Relaxed surfaces of Sr3GeO5 (P4/ncc)

Miller indices refer to the conventional cell with roughly a = 7.1 Å, c = 11.0 Å. A slab's termination, or an adsorbate's site, needn't be the most stable one. Unless it was free, the lattice is the bulk crystal's, which may come from another functional.

A (101) slab (8 Ge, 40 O and 24 Sr atoms), relaxed in r2SCAN with the first 30 atoms held:
72
Lattice="7.0757 0 0 0 13.1754 0 0 0 27.6037" pbc="T T F"
O 2.383 8.105 11.851
Sr 0.394 3.443 11.977
Sr 3.932 10.031 11.977
O 3.004 5.279 12.244
Sr 5.307 6.418 12.241
Ge 1.769 6.525 12.31
Ge 5.307 13.113 12.31
Sr 1.769 0.045 12.378
O 6.542 1.184 12.375
Sr 3.932 3.02 12.642
Sr 0.394 9.607 12.642
O 5.921 11.533 12.768
O 4.072 0.524 13.411
O 5.307 8.474 13.55
O 5.921 4.372 13.669
O 1.155 6.779 13.935
O 1.769 2.677 14.053
O 3.004 10.626 14.192
O 1.155 12.793 14.836
Sr 6.681 1.543 14.961
Sr 3.143 8.131 14.961
O 0.534 9.967 15.229
Sr 5.307 11.106 15.226
Ge 5.307 4.625 15.294
Ge 1.769 11.213 15.294
Sr 1.769 4.733 15.362
O 4.072 5.872 15.359
Sr 3.143 1.12 15.627
Sr 6.681 7.707 15.627
O 4.693 3.046 15.752
O 6.796 9.292 8.327
O 3.358 1.402 8.47
O 1.777 6.322 8.564
O 0.874 3.171 9.041
Sr 6.836 5.387 8.976
O 4.036 9.828 9.094
Sr 3.044 12.084 9.119
Sr 1.905 8.441 9.233
O 0.83 0.32 9.258
Ge 1.881 1.771 9.341
Ge 5.425 8.699 9.256
Sr 5.625 1.789 9.405
O 4.948 7.005 9.364
Sr 3.223 4.931 9.598
Sr 6.744 11.37 9.797
O 5.279 3.811 10.522
O 4.793 12.841 10.631
O 6.014 9.167 10.864
O 2.357 2.029 11.034
O 1.765 11.138 10.977
O 0.467 5.916 11.305
O 6.609 5.235 16.299
O 5.311 0.013 16.627
O 4.719 9.122 16.57
O 1.061 1.983 16.74
O 2.283 11.485 16.973
O 1.796 7.339 17.082
Sr 0.332 12.956 17.807
Sr 3.853 6.22 18.005
O 2.128 4.145 18.24
Sr 1.451 9.361 18.198
Ge 1.651 2.451 18.348
Ge 5.195 9.38 18.263
O 6.246 10.831 18.346
Sr 5.17 2.71 18.371
O 3.04 1.323 18.509
Sr 4.032 12.242 18.485
Sr 0.239 5.764 18.628
O 6.202 7.98 18.563
O 5.299 4.828 19.04
O 3.717 9.749 19.133
O 0.279 1.858 19.277

A (102) slab (12 Ge, 60 O and 36 Sr atoms), relaxed in r2SCAN:
108
Lattice="7.0757 0 0 0 17.9941 0 0 0 28.7937" pbc="T T F"
O 2.642 7.317 8.138
O 0.896 16.314 8.138
Sr 3.289 5.135 8.174
Sr 0.249 14.132 8.174
O 3.379 0.198 8.282
O 0.159 9.195 8.282
Ge 1.609 8.479 8.947
Ge 1.929 17.476 8.947
Sr 5.053 8.337 9.026
Sr 5.56 17.334 9.026
O 5.397 5.838 9.289
O 5.217 14.835 9.289
O 0.798 0.784 9.413
O 2.74 9.781 9.413
O 1.87 3.997 9.52
O 1.668 12.994 9.52
Sr 6.815 2.85 9.893
Sr 3.798 11.847 9.893
Sr 3.156 1.953 10.269
Sr 0.382 10.95 10.269
O 1.127 7.917 10.572
O 2.411 16.914 10.572
O 5.27 0.8 10.87
O 5.343 9.797 10.87
O 4.682 3.803 10.995
Ge 5.157 5.497 11.005
O 5.932 12.801 10.995
Ge 5.457 14.494 11.005
Sr 1.706 5.626 11.345
Sr 1.832 14.623 11.345
O 3.977 6.669 11.593
O 6.636 15.666 11.593
Sr 3.078 8.969 11.952
Sr 0.46 17.966 11.952
O 0.436 2.612 12.162
O 6.464 5.694 12.175
O 3.102 11.609 12.162
O 4.15 14.691 12.175
Sr 6.657 8.252 12.467
Sr 3.957 17.249 12.467
O 2.885 1.499 12.804
O 0.653 10.496 12.804
Sr 5.211 2.605 13.177
Sr 5.403 11.602 13.177
Ge 1.719 2.701 13.342
Ge 1.819 11.698 13.342
O 2.38 4.323 13.464
O 1.158 13.32 13.464
O 1.705 7.415 13.694
O 1.832 16.412 13.694
O 5.93 0.226 13.833
O 4.684 9.223 13.833
Sr 3.837 6.159 14.176
Sr 6.777 15.156 14.176
Sr 0.299 5.438 14.618
Sr 3.239 14.435 14.618
O 1.146 2.374 14.961
O 2.392 11.371 14.961
O 5.243 4.182 15.099
O 5.37 13.179 15.099
O 5.917 7.274 15.33
O 4.696 16.271 15.33
Ge 5.257 8.896 15.451
Ge 5.357 17.893 15.451
Sr 1.673 8.992 15.617
Sr 1.865 17.989 15.617
O 4.191 1.101 15.99
O 6.422 10.098 15.99
Sr 3.119 3.345 16.327
Sr 0.419 12.342 16.327
O 2.926 5.903 16.619
O 3.974 8.985 16.632
O 0.612 14.9 16.619
O 6.64 17.982 16.632
Sr 6.616 2.628 16.842
Sr 3.997 11.625 16.842
O 0.439 4.928 17.201
O 3.098 13.925 17.201
Sr 5.244 5.971 17.448
Sr 5.37 14.968 17.448
Ge 1.619 6.1 17.789
O 1.144 7.793 17.799
Ge 1.919 15.097 17.789
O 2.394 16.791 17.799
O 1.806 1.8 17.924
O 1.732 10.797 17.924
O 4.665 3.68 18.222
O 5.949 12.677 18.222
Sr 3.92 0.647 18.524
Sr 6.694 9.644 18.524
Sr 3.278 8.747 18.9
Sr 0.26 17.744 18.9
O 5.408 7.6 19.274
O 5.206 16.597 19.274
O 6.277 1.816 19.381
O 4.336 10.813 19.381
O 1.859 5.759 19.505
O 1.679 14.756 19.505
Ge 5.147 3.118 19.847
Sr 1.516 3.26 19.768
Ge 5.467 12.115 19.847
Sr 2.022 12.257 19.768
O 3.697 2.402 20.512
O 6.917 11.399 20.512
Sr 6.827 6.462 20.619
Sr 3.787 15.459 20.619
O 6.18 4.28 20.656
O 4.434 13.277 20.656

A (100) slab (8 Ge, 40 O and 24 Sr atoms), relaxed in r2SCAN with the first 28 atoms held:
72
Lattice="7.0757 0 0 0 11.1141 0 0 0 28.7625" pbc="T T F"
O 4.072 1.087 11.998
O 6.542 6.644 11.998
Ge 5.307 0 12.612
Sr 1.769 0.127 12.612
O 1.769 3.247 12.612
Ge 5.307 5.557 12.612
Sr 1.769 5.684 12.612
O 1.769 8.804 12.612
O 6.542 1.087 13.227
O 4.072 6.644 13.227
O 5.921 4.47 13.847
O 4.693 10.028 13.847
Sr 3.932 2.779 13.987
Sr 6.681 8.336 13.987
Sr 0.394 2.779 14.776
Sr 3.143 8.336 14.776
O 2.383 1.087 14.915
O 1.155 6.644 14.915
O 3.004 4.47 15.536
O 0.534 10.028 15.536
Ge 1.769 0 16.15
O 5.307 2.31 16.15
Sr 5.307 5.43 16.15
Ge 1.769 5.557 16.15
O 5.307 7.867 16.15
Sr 5.307 10.987 16.15
O 0.534 4.47 16.764
O 3.004 10.028 16.764
Sr 0.395 2.39 7.891
Sr 3.143 7.947 7.891
O 3.299 5.473 8.046
O 0.238 11.03 8.046
O 2.917 1.024 8.264
O 0.621 6.581 8.264
Ge 1.696 0.029 9.026
Ge 1.842 5.586 9.026
Sr 5.119 0.029 9.121
Sr 5.494 5.586 9.121
O 5.59 2.42 9.178
O 5.024 7.977 9.178
O 1.156 4.038 9.491
O 2.381 9.595 9.491
Sr 3.248 2.751 10.313
Sr 0.29 8.308 10.313
O 1.229 1.04 10.4
O 2.309 6.597 10.4
Sr 6.814 2.802 11.296
O 4.776 4.501 11.313
Sr 3.8 8.359 11.296
O 5.838 10.058 11.313
O 1.238 1.056 17.449
O 2.3 6.614 17.449
Sr 3.276 2.755 17.467
Sr 0.262 8.312 17.467
Sr 6.786 2.806 18.45
O 4.766 4.517 18.363
Sr 3.827 8.363 18.45
O 5.847 10.074 18.363
O 4.694 1.519 19.272
O 5.919 7.076 19.272
O 2.052 3.137 19.584
Sr 1.581 5.528 19.642
O 1.486 8.694 19.584
Sr 1.956 11.085 19.642
Ge 5.234 5.528 19.736
Ge 5.38 11.085 19.736
O 6.455 4.533 20.498
O 4.158 10.09 20.498
O 6.837 0.084 20.717
O 3.776 5.641 20.717
Sr 3.933 3.167 20.872
Sr 6.681 8.724 20.872

A (111) slab (12 Ge, 60 O and 36 Sr atoms), relaxed in r2SCAN with the first 58 atoms held:
108
Lattice="10.0066 0 0 5.0033 12.1884 0 0 0 30.7795" pbc="T T F"
O 8.812 1.77 11.674
Sr 4.445 3.493 11.968
Sr 10.564 3.493 11.968
O 5.003 10.014 12.16
O 8.812 5.216 12.262
O 7.066 7.554 12.362
O 2.063 1.414 12.466
Sr 12.508 9.358 12.477
O 6.197 4.856 13.063
Ge 2.502 6.027 13.109
Ge 7.505 6.027 13.109
Sr 10.007 12.005 13.056
Sr 10.007 0.049 13.161
O 3.809 7.198 13.154
Sr 7.505 2.695 13.74
O 7.944 10.64 13.751
O 2.941 4.499 13.855
O 11.201 6.838 13.955
O 5.003 2.039 14.057
Sr 5.561 8.56 14.249
Sr 9.449 8.56 14.249
O 10.007 2.893 14.441
O 11.201 10.283 14.543
O 7.944 0.433 14.644
O 7.944 6.481 14.747
Sr 2.502 2.237 14.758
Sr 5.003 4.884 15.337
O 13.816 9.923 15.344
O 1.194 0.077 15.436
Sr 10.007 5.116 15.442
Ge 7.505 11.094 15.39
Ge 12.508 11.094 15.39
O 7.066 3.519 16.033
Sr 12.508 7.763 16.022
O 7.066 9.567 16.136
O 8.812 11.905 16.236
O 5.003 7.107 16.338
Sr 5.561 1.439 16.53
Sr 9.449 1.439 16.53
O 10.007 7.961 16.723
O 3.809 3.162 16.825
O 12.069 5.501 16.925
Sr 7.505 7.305 17.039
O 12.069 11.548 17.028
O 1.194 2.802 17.625
Sr 5.003 9.951 17.619
Ge 2.502 3.973 17.671
Ge 7.505 3.973 17.671
O 8.812 5.144 17.717
Sr 10.007 10.183 17.723
Sr 2.502 0.641 18.303
O 12.947 8.586 18.314
O 7.944 2.445 18.417
O 6.197 4.784 18.517
O 5.003 12.174 18.619
Sr 4.445 6.507 18.812
Sr 10.564 6.507 18.812
O 6.197 8.23 19.106
O 12.38 9.813 8.078
O 4.123 7.285 8.471
O 11.331 7.008 8.589
Ge 12.636 8.174 8.638
Sr 10.132 2.082 8.917
Sr 2.948 5.025 9.081
O 8.07 0.789 9.158
O 9.682 4.187 9.681
Sr 10.635 10.513 9.727
Sr 14.136 10.746 9.721
O 2.445 2.505 9.964
O 6.12 12.166 10.093
O 5.071 4.967 10.171
Sr 7.336 4.206 10.294
O 12.801 8.649 10.381
Sr 10.144 6.739 10.638
Ge 2.449 0.932 10.779
Ge 7.492 1.025 10.789
O 8.819 12.003 10.795
Sr 4.86 7.195 10.885
O 6.215 2.143 11.116
O 12.143 5.565 11.446
O 12.12 11.582 11.39
Sr 7.462 9.932 11.526
O 9.864 9.14 11.574
O 5.146 0.86 19.206
Sr 7.548 0.068 19.254
O 2.867 4.435 19.334
O 7.893 10.606 19.389
O 8.795 7.857 19.664
Sr 10.15 2.805 19.894
Ge 7.518 8.975 19.99
Ge 12.561 9.068 20.001
O 11.195 10.185 19.984
Sr 4.866 3.261 20.142
O 2.209 1.351 20.399
Sr 7.674 5.794 20.485
O 9.939 5.033 20.608
O 13.893 10.022 20.686
O 12.565 7.495 20.815
O 5.328 5.813 21.098
Sr 5.877 11.442 21.059
Sr 9.379 11.675 21.052
O 6.94 9.211 21.621
Sr 2.055 4.974 21.699
Sr 4.878 7.918 21.863
Ge 2.374 1.826 22.142
O 3.679 2.992 22.19
O 10.887 2.715 22.308
O 2.63 0.186 22.701
